Relaxed structures: ReSi3 on amorphous Al2O3

The learned potential PET-MAD made the oxide and the electrode by melting and quenching. DFT then relaxed the atoms toward forces of 0.1 eV/Å.

A periodic stack of oxide and electrode (Al58O87Re22Si64), relaxed in r2SCAN:
231
Lattice="10.5 0 0 0 10.5 0 0 0 28.3003" pbc="T T T"
O 8.746 2.087 0.009
O 0.543 6.514 0.146
O 4.152 10.029 0.198
Al 1.453 2.75 0.255
O 3.234 2.397 0.524
O 6.324 6.425 0.523
Al 8.163 9.858 0.463
Al 4.489 1.131 0.614
O 8.606 8.047 0.582
O 0.024 3.79 0.709
O 1.629 9.186 0.934
Al 4.87 5.556 1.042
O 0.856 1.247 1.238
Al 10.189 5.387 1.389
O 3.222 6.072 1.362
Al 7.161 7.587 1.504
O 6.613 9.189 1.509
Al 8.757 2.097 1.804
O 8.25 0.405 1.924
O 5.494 1.232 2.058
O 7.425 3.238 2.235
O 5.43 4.879 2.528
O 0.839 5.959 2.669
Al 1.786 9.289 2.661
O 9.061 5.323 2.838
Al 6.593 10.403 2.782
Al 7.317 4.947 2.939
Al 0.756 1.105 3.008
Al 2.505 6.243 2.957
O 9.935 2.336 3.133
O 7.053 6.833 3.094
Al 6.085 2.485 3.217
O 2.487 0.305 3.268
O 0.179 9.876 3.28
O 2.549 7.933 3.57
O 6.909 1.155 4.097
O 3.071 5.069 4.109
Al 10.217 5.975 4.08
O 5.866 9.205 4.124
Al 4.879 4.798 4.249
O 4.721 2.99 4.263
O 6.795 4.345 4.504
Al 6.387 7.508 4.586
O 1.124 1.76 4.828
Al 10.269 2.896 4.803
O 10.298 7.527 4.816
Al 10.32 9.266 4.913
Al 2.375 0.562 5.031
O 0.439 4.559 4.984
O 5.18 6.314 5.231
Al 2.522 8.113 5.405
O 1.532 9.565 5.588
O 4.017 0.769 5.666
Al 7.614 1.207 5.721
O 8.779 2.61 5.679
Al 2.116 4.878 5.719
Al 5.172 9.889 5.651
O 9.031 10.202 5.72
Al 4.648 2.429 5.949
O 7.439 7.763 5.939
Al 7.516 3.863 6.072
O 2.569 6.551 6.142
O 4.114 8.56 6.125
O 6.356 2.529 6.41
O 3.3 3.597 6.405
O 6.622 10.386 6.511
O 8.104 5.296 6.702
Al 7.939 9.23 6.731
Al 4.388 6.869 6.87
Al 7.68 6.695 7.616
O 5.885 7.098 7.963
Si 3.135 3.614 8.187
O 8.404 8.364 8.165
Si 0.953 4.852 8.375
Si 9.908 2.935 9.03
Si 3.479 5.794 8.969
Si 2.604 10.029 9.157
Si 0.871 1.09 9.335
Si 7.334 0.626 9.597
Si 0.816 6.962 9.559
Si 5.502 7.584 9.61
Re 3.378 1.812 9.712
Si 8.345 5.626 9.839
Si 4.92 10.248 9.769
Si 5.411 3.364 9.898
Si 8.637 8.849 9.868
Re 3.157 7.907 10.129
Re 7.798 3.105 10.182
Re 0.552 9.389 10.438
Si 2.341 3.973 10.598
Re 10.497 4.64 10.768
Re 4.267 5.482 11.285
Re 7.085 7.315 11.396
Si 1.966 0.869 11.506
Si 6.662 4.907 11.503
Re 5.733 1.144 11.561
Si 1.698 6.329 11.745
Si 7.113 9.665 11.743
Si 8.163 1.497 11.828
Si 4.124 3.055 11.955
Si 2.287 8.919 12.127
Si 0.544 2.667 12.21
Si 9.352 6.403 12.176
Si 4.684 7.781 12.207
Si 9.717 10.091 12.355
Si 8.767 3.871 12.478
Si 3.972 0.194 12.893
Re 0.388 8 13.381
Si 8.2 8.151 13.53
Si 5.114 4.734 13.606
Si 6.733 0.962 13.819
Re 7.476 5.573 13.763
Re 9.302 1.768 13.889
Si 3.204 6.179 13.873
Re 4.76 2.385 14.182
Re 3.584 8.673 14.316
Si 0.373 3.401 14.588
Si 7.345 3.259 14.74
Si 10.423 10.23 14.755
Si 9.561 6.249 14.875
Si 3.042 0.664 15.008
Si 5.345 6.644 15.118
Si 2.711 3.302 15.182
Re 7.886 10.064 15.323
Re 1.354 5.443 15.431
Si 1.627 7.804 15.402
Si 5.607 9.13 15.715
Re 7.494 7.467 15.982
Si 9.75 8.386 16.18
Re 1.035 1.6 16.286
Si 7.505 5.102 16.273
Si 6.083 1.068 16.369
Si 8.791 1.614 16.373
Si 4.973 3.47 16.364
Si 3.207 8.927 16.787
Si 3.135 6.286 16.972
Si 0.372 3.852 17.105
Si 3.323 1.326 17.442
Re 7.124 3.08 17.513
Re 5.432 5.671 17.472
Re 2.786 3.763 17.614
Si 0.857 10.111 17.672
Re 1.131 7.625 17.764
Si 7.266 9.56 17.812
Re 4.815 10.128 18.128
Si 7.44 7.213 18.373
Si 9.13 4.143 18.606
Si 5.009 7.751 18.646
Si 8.167 1.174 18.843
Si 1.479 2.039 18.846
Si 1.648 5.522 18.836
Si 4.888 3.799 18.983
Si 9.62 6.528 18.975
Si 5.812 1.556 19.346
Si 2.894 8.517 19.361
Si 2.961 0.368 19.891
Si 0.737 9.371 19.907
Si 9.933 2.32 19.968
O 1.921 5.57 20.614
O 4.839 4.478 20.811
O 9.593 6.768 20.81
O 5.866 1.478 21.111
Al 3.437 5.292 21.538
O 7.474 3.696 21.59
Al 6.363 5.042 21.573
Al 0.529 6.106 21.643
O 6.707 6.748 21.555
O 7.715 9.195 21.713
Al 8.316 7.596 21.797
Al 6.668 0.019 21.877
Al 9.222 3.446 21.976
O 3.986 6.755 22.409
Al 5.428 7.807 22.44
Al 6.132 2.635 22.496
O 10.348 4.746 22.531
O 5.193 9.613 22.561
O 1.196 7.119 22.891
O 7.212 1.252 23.092
O 2.87 4.582 23.082
O 5.887 4.413 23.272
O 4.576 2.042 23.502
O 8.856 7.203 23.512
Al 4.234 0.196 23.62
O 9.164 3.061 23.729
Al 2.614 6.375 23.885
O 6.148 7.314 23.975
O 2.587 0.229 24.06
Al 3.045 3.104 24.072
Al 0.074 4.252 24.331
Al 10.493 7.265 24.324
Al 8.266 1.732 24.406
O 1.321 2.891 24.464
Al 5.699 5.654 24.498
O 2.898 8.018 24.777
O 0.249 8.99 24.788
O 0.895 5.785 24.885
Al 7.707 7.428 24.952
Al 1.928 9.479 25.029
O 4.066 5.859 25.111
O 5.094 0.141 25.236
O 9.571 0.876 25.262
O 7.724 9.222 25.335
Al 5.209 1.868 25.56
O 6.981 2.029 25.562
Al 0.311 2.11 25.706
O 3.865 3.027 25.675
O 6.943 5.904 25.784
Al 9.42 9.631 25.826
Al 4.053 7.398 25.969
O 9.288 7.4 26.034
O 9.965 3.643 26.08
Al 6.229 9.683 26.234
O 5.432 8.208 26.534
O 1.901 9.762 26.792
O 1.073 1.666 27.173
Al 7.156 1.964 27.395
Al 3.846 3.426 27.43
O 7.366 3.735 27.379
Al 6.742 5.317 27.447
O 3.053 7.32 27.427
O 7.081 0.11 27.515
O 5.286 1.997 27.474
O 9.719 9.907 27.603
Al 9.161 3.776 27.665
O 2.26 4.297 27.67
Al 9.524 7.061 27.723
O 4.951 4.752 27.794
Al 2.912 8.998 28.023
Al 0.818 0.077 28.102
Al 2.175 5.975 28.133
O 8.793 5.509 28.25

A periodic stack of oxide and electrode (Al58O87Re22Si64), relaxed in r2SCAN:
231
Lattice="10.5 0 0 0 10.5 0 0 0 28.1699" pbc="T T T"
O 9.84 1.143 0.014
O 7.044 2.618 0.248
O 2.298 1.912 0.298
O 6.693 7.698 0.475
Al 2.044 8.117 0.719
O 2.055 9.958 0.678
Al 8.185 1.375 0.87
O 3.979 8.205 0.903
Al 0.188 10.106 0.981
O 5.024 3.795 1.084
Al 6.857 4.299 1.144
O 0.209 3.302 1.238
Al 1.31 4.788 1.277
O 2.153 6.49 1.48
O 0.404 8.407 1.643
Al 2.309 0.929 1.733
O 10.247 5.527 1.92
Al 7.047 7.37 2.219
O 6.573 5.696 2.299
O 8.616 0.787 2.428
O 7.886 3.679 2.429
O 0.746 0.614 2.486
Al 4.063 3.482 2.537
Al 9.612 3.949 2.49
Al 4.34 8.378 2.616
O 2.54 4.374 2.668
Al 10.323 7.11 2.664
O 3.571 1.73 2.787
O 8.612 7.536 3.016
O 6.042 8.617 3.007
Al 2.53 6.084 3.151
O 3.49 9.615 3.54
Al 9.904 1.152 3.565
O 4.002 6.91 3.556
O 10.041 2.924 3.873
O 5.065 3.901 3.932
Al 7.016 4.631 3.912
O 1.076 6.698 3.901
Al 4.082 0.724 4.144
O 8.802 5.29 4.357
O 5.821 0.584 4.522
Al 6.226 9.364 4.674
Al 8.276 6.994 4.782
O 6.601 6.278 4.851
O 9.808 0.308 5.138
Al 4.928 6.737 5.144
O 7.502 3.347 5.157
Al 9.432 3.881 5.298
O 7.69 8.743 5.301
Al 3.159 9.106 5.425
O 4.875 8.502 5.529
O 3.165 0.387 5.64
Al 4.177 3.901 5.554
O 9.777 7.609 5.602
Al 6.584 1.92 5.687
Al 0.828 6.733 5.717
Al 9.279 9.294 5.843
O 2.616 3.15 5.94
O 0.451 4.982 5.965
O 4.049 5.547 5.96
O 2.042 7.983 5.998
O 4.944 2.404 6.194
O 10.055 2.743 6.554
O 7.613 1.031 6.703
Al 3.36 1.678 6.897
Al 1.127 3.583 6.936
Al 9.3 1.214 7.013
O 9.631 9.881 7.504
O 1.917 2.084 7.963
Si 6.712 5.095 8.623
Si 4.368 0.162 8.85
Si 0.075 6.894 8.838
Si 4.756 3.916 8.859
Si 9.558 9.367 9.101
Si 8.223 6.906 9.156
Si 0.907 4.705 9.355
Si 2.516 9.392 9.487
Si 9.36 1.798 9.606
Si 1.907 2.482 9.598
Si 8.284 3.891 10.036
Si 5.024 6.279 10.025
Si 7.177 8.861 10.017
Si 5.153 1.676 10.55
Re 3.113 4.699 10.465
Si 2.706 7.081 10.545
Re 4.752 8.723 10.579
Re 0.623 8.448 10.669
Re 9.762 5.777 10.981
Re 2.877 0.808 11.075
Re 5.919 3.944 11.137
Re 8.759 10.402 11.102
Si 7.363 5.86 11.288
Si 0.419 1.409 11.428
Si 6.348 10.413 11.616
Si 7.532 2.131 11.842
Si 9.737 3.577 12.025
Si 2.557 9.101 12.019
Si 3.762 2.916 12.129
Si 1.353 4.763 12.204
Si 6.017 7.738 12.427
Si 9.378 8.517 12.489
Si 3.701 5.59 12.675
Si 10.475 6.539 13.216
Si 2.065 0.576 13.415
Si 7.001 4.398 13.375
Re 7.971 6.693 13.391
Si 9.998 0.299 13.598
Re 3.919 7.873 13.574
Re 7.453 0.526 13.76
Re 0.692 2.719 13.77
Re 1.065 8.696 13.991
Si 8.638 2.761 14.143
Si 5.458 9.717 14.109
Re 4.756 3.974 14.192
Re 1.947 5.754 14.41
Si 5.72 6.405 14.533
Si 5.401 1.642 14.597
Si 7.563 8.663 14.755
Si 2.798 2.314 14.881
Re 3.471 10.387 15.332
Si 0.212 4.465 15.521
Si 8.538 5.842 15.622
Si 2.699 7.795 15.732
Si 7.88 1.165 16.043
Si 10.471 1.794 16.035
Si 0.053 7.209 15.986
Re 9.45 9.81 16.042
Si 3.55 4.734 16.119
Si 1.312 9.938 16.189
Re 5.326 8.464 16.274
Si 6.157 3.95 16.409
Re 8.613 3.511 16.602
Re 4.302 2.348 16.761
Si 5.659 0.423 17.102
Si 6.4 6.408 17.054
Si 7.583 8.838 17.248
Re 1.745 5.861 17.421
Si 0.178 4.022 17.947
Si 4.106 7.047 17.884
Re 2.692 8.873 17.975
Si 2.538 3.52 18.085
Si 8.392 5.329 18.223
Si 0.166 8.944 18.172
Si 0.858 1.715 18.256
Si 7.556 1.973 18.253
Re 4.601 4.837 18.283
Si 3.06 0.823 18.39
Si 9.345 0.291 18.508
Si 10.188 6.722 18.64
Si 4.991 9.394 18.743
Si 5.459 2.76 19.053
Si 6.957 8.262 19.419
Si 6.536 5.879 19.471
Si 1.763 6.935 19.577
Si 2.988 8.567 20.565
O 4.925 2.265 20.717
Al 3.31 0.874 20.81
O 7.696 8.689 20.97
O 7.61 1.222 21.215
O 2.103 9.979 21.197
O 10.1 3.606 21.415
O 10.033 0.902 21.603
O 2.415 2.247 21.606
O 4.723 4.766 21.55
Al 8.625 10.164 21.634
Al 5.955 1.266 21.836
Al 8.998 2.327 21.75
O 4.663 0.048 21.874
Al 3.738 3.438 21.917
Al 7.395 7.301 22.116
Al 1.101 3.366 22.22
Al 0.699 10.252 22.168
O 5.62 7.439 22.287
O 9.981 9.008 22.384
O 2.29 4.625 22.54
O 7.299 5.511 22.6
Al 4.517 8.852 22.603
Al 5.498 5.727 22.662
O 8.45 2.8 23.402
O 8.168 10.383 23.384
O 6.134 1.833 23.456
O 3.976 3.172 23.746
O 7.951 7.748 23.719
Al 8.204 4.53 23.764
O 1.071 0.167 23.869
O 3.164 8.823 23.884
O 0.728 2.96 23.97
Al 3.207 4.732 24.042
Al 9.195 8.98 24.05
O 5.542 9.223 24.158
Al 7.723 1.343 24.338
O 4.743 5.638 24.293
O 9.613 5.155 24.624
Al 1.71 9.257 24.749
Al 0.429 1.477 24.873
Al 5.073 2.235 24.851
O 0.196 8.39 24.997
Al 6.826 8.368 24.983
Al 0.515 4.271 25.143
Al 4.167 9.691 25.221
O 7.276 4.601 25.3
O 2.071 5.155 25.327
O 3.978 0.964 25.399
O 9.3 1.053 25.413
O 8.211 9.18 25.742
O 6.576 1.313 25.756
Al 5.625 5.292 25.854
O 6.483 6.992 26.119
O 2.581 9.697 26.211
O 1.375 1.73 26.3
O 5.042 3.571 26.274
Al 8.753 4.839 26.379
O 10.134 3.722 26.626
Al 0.011 7.837 26.68
O 5.255 9.213 26.68
Al 8.972 10.466 26.842
O 9.269 6.605 26.881
Al 2.87 0.897 26.975
Al 2.558 5.785 26.977
O 4.3 6.233 27.017
Al 6.051 0.268 27.083
O 1.608 7.303 27.267
Al 7.649 6.862 27.462
O 10.116 9.293 27.564
Al 5.065 7.747 27.713
O 4.685 1.125 27.839
Al 0.689 2.628 27.81
Al 5.33 2.761 27.847
O 1.89 4.458 27.844
O 7.519 5.13 27.831
O 7.543 0.062 27.971

A periodic stack of oxide and electrode (Al58O87Re22Si64), relaxed in r2SCAN:
231
Lattice="10.5 0 0 0 10.5 0 0 0 28.6457" pbc="T T T"
O 8.603 8.29 0.235
O 6.29 0.067 0.481
O 0.738 0.678 0.479
O 5.953 7.343 0.543
Al 6.857 8.836 0.614
O 8.533 1.967 0.749
Al 6.614 5.753 0.678
Al 9.583 6.968 0.836
Al 3.531 5.839 1.324
Al 2.291 1.278 1.441
O 5.11 4.87 1.441
Al 10.066 1.513 1.523
O 8.211 6.078 1.613
Al 2.005 8.513 1.59
O 0.549 7.381 1.837
Al 7.314 0.819 1.869
O 3.449 2.425 2.228
O 2.247 4.969 2.312
O 3.282 7.419 2.289
O 2.289 10.14 2.348
O 6.25 2.06 2.436
O 0.974 2.246 2.419
O 7.087 9.431 2.396
Al 5.032 3.263 2.548
O 9.06 0.648 2.756
Al 1.062 6.075 3.044
Al 8.297 5.725 3.304
Al 2.384 3.304 3.387
O 10.033 5.279 3.479
O 7.207 4.489 3.805
Al 6.854 8.633 3.913
O 4.138 3.911 3.981
O 8.138 7.327 4.141
Al 3.597 7.514 4.086
Al 2.237 10.491 4.075
O 5.454 7.568 4.229
Al 9.75 0.824 4.34
O 1.661 7.092 4.37
O 2.579 1.603 4.693
O 9.671 2.514 4.714
O 3.36 9.249 4.684
O 0.61 10.233 4.718
O 1.488 4.26 4.809
Al 10.189 4.148 4.909
O 6.821 9.786 5.321
Al 7.284 4.168 5.51
Al 4.263 4.576 5.545
O 3.779 6.292 5.501
O 5.266 1.764 5.642
O 8.836 5.18 5.767
Al 8.61 6.963 5.818
Al 5.489 6.838 5.918
Al 6.743 1.012 6.008
Al 1.168 7.262 6.047
O 9.195 0.441 6.067
Al 3.643 1.815 6.072
O 5.865 5.041 6.134
O 10.001 7.941 6.233
O 7.638 2.582 6.251
Al 3.416 9.235 6.451
Al 0.123 9.75 6.471
Al 9.361 2.192 6.645
Al 1.65 4.194 6.633
O 7.125 7.381 6.621
O 3.286 3.516 6.658
O 1.758 8.768 6.688
O 0.127 3.42 6.796
O 4.84 8.327 6.825
Al 6.479 8.98 7.038
O 3.435 0.358 7.209
O 1.431 5.921 7.233
O 6.655 0.166 7.605
Si 0.298 0.484 8.881
Si 3.304 10.422 8.916
Si 1.285 6.371 8.996
Si 7.049 0.036 9.242
Si 8.743 4.297 9.184
Si 8.734 1.878 9.378
Si 1.529 8.758 9.644
Si 6.111 8.396 9.803
Si 9.193 9.401 9.773
Si 2.01 3.587 10.039
Si 3.874 8.049 9.993
Si 6.98 5.161 10.408
Si 4.666 4.633 10.513
Si 9.056 6.997 10.544
Re 2.109 1.17 10.552
Re 0.088 5.004 10.634
Re 4.895 0.243 10.724
Re 2.808 6.02 10.845
Si 6.597 1.824 10.86
Si 0.227 2.462 11.411
Re 8.343 3.211 11.464
Si 3.973 2.332 11.649
Re 7.029 7.33 11.853
Re 2.414 8.748 11.932
Si 8.312 9.525 11.914
Si 0.578 7.031 12.1
Si 4.634 6.663 12.311
Si 0.923 0.184 12.438
Si 5.919 9.425 12.442
Si 1.708 4.47 12.634
Si 3.552 0.172 12.845
Si 9.807 4.484 12.95
Si 7.538 5.222 12.872
Re 4.189 4.344 12.97
Si 6.277 3.129 13.121
Re 7.208 0.863 13.174
Si 9.052 7.614 13.28
Re 2.242 2.15 13.439
Re 9.93 1.804 13.678
Re 2.325 6.553 13.763
Si 9.255 9.969 14.019
Re 4.496 8.41 14.088
Si 2.062 8.854 14.489
Si 6.706 7.274 14.583
Si 5.339 0.185 14.739
Si 7.8 2.461 14.919
Re 0.674 4.269 14.94
Si 4.407 6.043 14.932
Re 6.552 4.697 15.002
Si 8.965 5.586 15.042
Si 3.502 3.436 15.133
Si 1.218 0.666 15.161
Si 0.648 6.794 15.489
Re 8.905 8.051 15.745
Si 7.547 10.278 15.709
Si 10.029 2.447 16.019
Si 3.895 9.265 16.338
Re 3.755 1.265 16.455
Si 5.765 2.863 16.615
Re 2.451 5.331 16.604
Si 0.626 9.065 16.734
Si 1.821 2.998 16.822
Si 8.027 4.388 16.944
Si 4.964 5.064 17.063
Si 5.948 0.45 17.345
Re 8.018 1.902 17.394
Si 6.811 7.192 17.385
Re 0.743 0.921 17.6
Si 9.104 10.039 17.677
Re 4.359 7.312 17.774
Si 1.896 7.358 18.011
Si 0.332 5.178 18.122
Re 8.545 6.08 18.575
Si 2.854 0.361 18.683
Si 5.827 9.097 18.739
Si 4.323 2.194 18.756
Si 3.132 4.229 18.842
Si 0.998 3.187 19.182
Si 8.147 8.572 19.239
Si 9.69 1.698 19.312
Si 8.152 3.734 19.25
Si 6.589 1.875 19.5
Si 3.664 8.821 19.623
Si 0.137 6.926 19.724
Si 4.345 5.927 19.953
Si 6.746 5.652 20.158
O 9.305 0.986 20.768
Al 8.688 9.754 21.394
O 3.708 6.182 21.564
Al 8.094 1.989 21.729
O 10.393 9.253 21.702
O 6.952 5.861 21.857
Al 3.724 8.413 22.12
O 2.853 10.027 22.137
O 1.414 1.565 22.21
O 5.002 1.12 22.3
O 3.728 3.235 22.308
O 6.954 3.284 22.271
Al 9.965 7.486 22.262
O 5.544 8.709 22.267
Al 1.115 10.277 22.341
O 7.64 0.354 22.431
O 8.307 8.225 22.447
Al 3.22 1.314 22.533
O 9.328 3.085 22.561
Al 5.391 2.79 22.74
Al 3.106 4.857 22.69
Al 6.761 7.45 22.667
O 9.466 5.772 22.815
Al 8.132 4.554 22.914
Al 6.023 10.322 22.893
Al 0.517 2.878 23.001
O 1.376 4.499 23.102
O 0.617 7.336 23.712
O 3.301 7.894 23.837
Al 0.268 5.633 24.01
O 0.953 9.949 24.052
O 3.159 1.166 24.349
O 3.872 5.219 24.254
O 6.167 7.21 24.319
O 5.487 2.773 24.49
O 7.691 4.794 24.585
O 5.684 10.369 24.6
O 0.579 2.293 24.669
Al 1.7 8.362 24.735
Al 4.435 6.863 24.922
Al 1.615 0.696 25.105
Al 4.669 1.364 25.298
Al 4.756 4.113 25.422
Al 6.995 6.094 25.449
O 0.016 4.977 25.644
O 5.433 5.572 26.109
O 1.9 6.974 26.117
Al 5.592 9.426 26.122
O 2.129 9.527 26.141
Al 0.279 3.164 26.189
O 3.877 2.864 26.282
O 4.423 8.074 26.305
O 8.374 6.774 26.367
O 4.776 0.353 26.775
O 1.342 1.374 26.759
O 10.069 9.407 26.908
O 9.244 3.335 27.038
Al 9.099 5.208 26.996
O 7.023 9.069 26.99
Al 8.643 8.471 27.085
Al 2.873 8.052 27.198
O 1.58 3.885 27.325
Al 1.445 5.702 27.349
Al 2.637 2.46 27.393
Al 0.98 10.152 27.604
O 6.236 2.487 27.806
Al 7.832 3.005 28.117
O 7.606 4.824 28.125
O 10.312 5.991 28.142
Al 5.227 1.177 28.26
O 2.82 6.317 28.388
O 2.083 8.929 28.543
O 3.398 1.479 28.631

A periodic stack of oxide and electrode (Al58O87Re22Si64), relaxed in r2SCAN:
231
Lattice="10.5 0 0 0 10.5 0 0 0 28.1733" pbc="T T T"
O 7.86 3.199 0.299
O 7.908 0.398 0.414
O 5.084 3.191 0.385
Al 4.814 5.112 0.671
O 8.586 5.865 0.657
Al 7.301 7.144 0.746
O 5.58 6.721 0.76
O 3.018 5.081 0.916
O 4.277 0.666 1.061
O 0.598 6.3 1.115
O 3.551 8.496 1.052
Al 2.011 7.568 1.248
Al 2.71 10.13 1.191
Al 0.357 1.932 1.345
Al 6.499 3.16 1.419
O 1.842 1.081 1.828
O 1.007 3.428 1.78
O 6.951 8.6 1.76
Al 5.086 8.111 1.909
O 1.355 9.108 1.99
Al 7.907 0.58 2.142
O 5.925 4.608 2.201
Al 1.687 5.029 2.274
Al 9.489 6.245 2.285
O 9.502 1.387 2.363
O 6.515 1.678 2.388
Al 5.006 0.743 2.636
O 2.414 6.706 2.802
O 7.737 6.47 2.918
O 9.572 8.029 2.893
Al 2.315 2.349 3.017
O 4.958 9.556 3.063
Al 7.852 8.36 3.322
O 2.704 4.015 3.413
O 0.059 5.289 3.361
O 5.1 7.155 3.501
Al 0.447 8.929 3.501
O 3.894 1.607 3.65
Al 6.195 5.678 3.648
O 7.73 10.257 3.695
Al 9.994 1.309 4.032
O 1.124 1.889 4.269
Al 2.847 7.172 4.455
O 10.217 10.16 4.589
Al 5.389 8.752 4.663
O 4.953 4.819 4.813
O 1.342 8.139 4.798
O 7.141 8.025 4.948
Al 3.309 4.334 5.004
O 8.717 1.942 5.058
Al 0.426 5.154 5.065
O 7.317 5.186 5.205
Al 7.145 0.846 5.296
O 2.186 5.693 5.333
Al 4.359 1.383 5.413
O 5.554 10.433 5.4
O 6.021 2.295 5.515
O 3.883 8.266 5.506
O 9.876 6.409 5.796
O 3.198 2.831 5.921
Al 6.12 4.037 5.924
Al 8.043 6.672 5.87
O 2.86 0.389 5.973
Al 1.705 1.826 5.979
O 0.339 3.704 6.001
Al 0.542 7.652 6.341
Al 9.74 10.306 6.368
Al 9.548 2.667 6.491
O 8.012 0.194 6.796
O 0.173 1.269 6.785
Al 3.043 9.285 6.766
O 10.038 8.807 7.021
O 2.031 7.76 7.31
O 8.325 3.084 7.606
Si 7.418 7.623 8.017
Si 5.256 4.266 8.186
Si 7.401 9.922 8.304
Si 5.441 6.741 8.877
Si 2.154 7.359 8.981
Si 2.788 10.124 9.113
Si 8.221 3.457 9.188
Si 1.996 3.636 9.353
Si 5.317 0.124 9.541
Si 8.76 5.881 9.511
Re 4.244 2.515 9.723
Re 3.596 5.414 9.717
Si 9.063 9.068 9.824
Re 0.738 5.673 10.149
Re 6.451 4.61 10.212
Re 4.141 8.301 10.245
Re 1.387 1.406 10.273
Si 10.294 3.376 10.297
Re 7.269 7.476 10.482
Re 1.001 8.82 10.569
Si 6.397 2.079 10.778
Re 7.422 10.401 11.102
Si 9.903 0.305 11.303
Si 5.311 6.427 11.53
Si 9.587 7.032 11.475
Si 4.237 4.07 11.571
Si 3.379 1.644 11.666
Si 2.507 7.247 11.671
Si 4.972 9.882 11.931
Si 7.725 3.855 12.179
Si 1.837 4.962 12.166
Si 1.884 10.307 12.161
Si 0.761 2.529 12.405
Re 9.867 4.738 12.638
Si 7.021 8.485 12.593
Si 0.543 8.326 13.05
Re 6.821 1.865 13.275
Re 5.744 4.635 13.364
Si 8.271 10.428 13.444
Re 3.633 0.506 13.731
Si 9.191 2.37 13.673
Si 7.846 6.032 13.68
Re 0.291 0.453 13.831
Si 3.392 4.494 13.988
Re 2.168 6.627 14.132
Si 2.009 2.261 14.428
Si 4.838 2.476 14.529
Si 4.968 6.809 14.479
Si 5.809 10.391 14.633
Si 2.43 9.082 14.66
Si 0.211 5.2 14.773
Re 7.227 8.404 14.95
Si 9.618 8.896 14.894
Re 8.106 3.93 15.18
Si 5.864 4.809 15.82
Si 6.915 1.852 15.861
Si 0.596 7.334 15.968
Re 2.006 4.151 16.127
Si 0.107 0.61 16.276
Si 10.266 3.132 16.261
Si 3.299 6.36 16.32
Si 7.884 6.419 16.274
Re 4.649 1.022 16.65
Si 2.268 1.741 16.925
Si 4.286 3.437 16.931
Si 5.804 9.318 16.878
Re 5.545 6.932 17.029
Si 1.446 9.314 17.002
Si 8.357 9.765 17.013
Re 9.936 5.428 17.085
Re 8.761 1.695 17.484
Si 7.867 4.031 17.64
Si 1.648 5.792 18.136
Si 6.423 1.101 18.285
Si 5.675 4.708 18.345
Si 3.298 9.931 18.251
Si 3.526 7.525 18.505
Si 10.135 8.889 18.498
Si 1.851 3.446 18.615
Si 9.929 3.445 18.838
Si 9.229 6.803 18.948
Si 6.991 7.573 19.012
Si 3.647 1.609 19.116
Si 9.352 0.315 19.462
Si 7.225 9.817 19.533
Si 5.166 6.416 19.774
O 9.534 6.144 20.491
Al 9.034 4.401 20.869
O 10.138 0.632 21.043
O 7.425 4.545 21.591
O 2.566 0.337 21.657
O 1.167 8.277 21.676
Al 0.962 10.035 21.714
Al 10.167 7.162 21.849
Al 3.434 1.89 21.935
O 7.593 1.967 21.893
O 10.028 3.388 22.04
Al 9.249 1.773 22.142
O 4.825 3.139 22.153
O 1.096 5.928 22.216
O 9.145 8.56 22.213
Al 6.568 3.185 22.628
O 2.371 3.369 22.585
O 6.501 7.324 22.72
Al 0.852 4.288 22.784
Al 7.386 5.777 22.842
Al 2.16 7.214 22.858
O 9.142 6.035 23.027
O 3.569 8.437 23.023
Al 3.839 4.266 23.125
O 3.664 6.014 23.147
Al 7.82 8.48 23.307
Al 4.888 7.316 23.512
Al 2.978 10.08 23.477
O 1.142 10.274 23.494
O 3.866 1.111 23.605
O 9.264 1.153 23.83
O 6.374 4.754 23.86
O 6.98 9.824 23.938
O 6.442 2.156 24.253
O 0.309 4.664 24.416
Al 7.578 0.831 24.456
O 0.97 7.446 24.533
Al 0.199 0.616 24.66
Al 9.903 6.37 24.66
Al 4.771 2.061 24.771
O 4.239 3.763 24.796
O 8.324 7.512 24.782
O 5.459 6.925 25.168
O 3.016 9.423 25.262
O 0.936 2.045 25.456
Al 5.418 5.076 25.526
Al 0.258 3.667 25.819
Al 1.472 8.629 25.841
Al 7.089 7.151 25.98
O 0.481 10.111 26.065
O 7.915 0.68 26.214
O 4.546 1.266 26.321
O 9.616 5.968 26.434
O 9.158 3.333 26.465
O 6.967 5.41 26.534
Al 4.041 10.027 26.551
O 1.229 4.699 26.936
Al 1.35 1.101 26.965
O 4.338 5.021 27
O 5.554 9.467 27.048
Al 7.207 9.852 27.315
Al 8.39 4.723 27.366
O 1.504 7.662 27.365
O 7.656 8.084 27.39
Al 8.622 1.823 27.467
Al 2.8 4.28 27.51
Al 0.488 6.226 27.499
O 2.562 2.52 27.556
O 2.568 10.422 27.584
O 10.383 1.504 27.922
Al 4.142 1.863 27.951
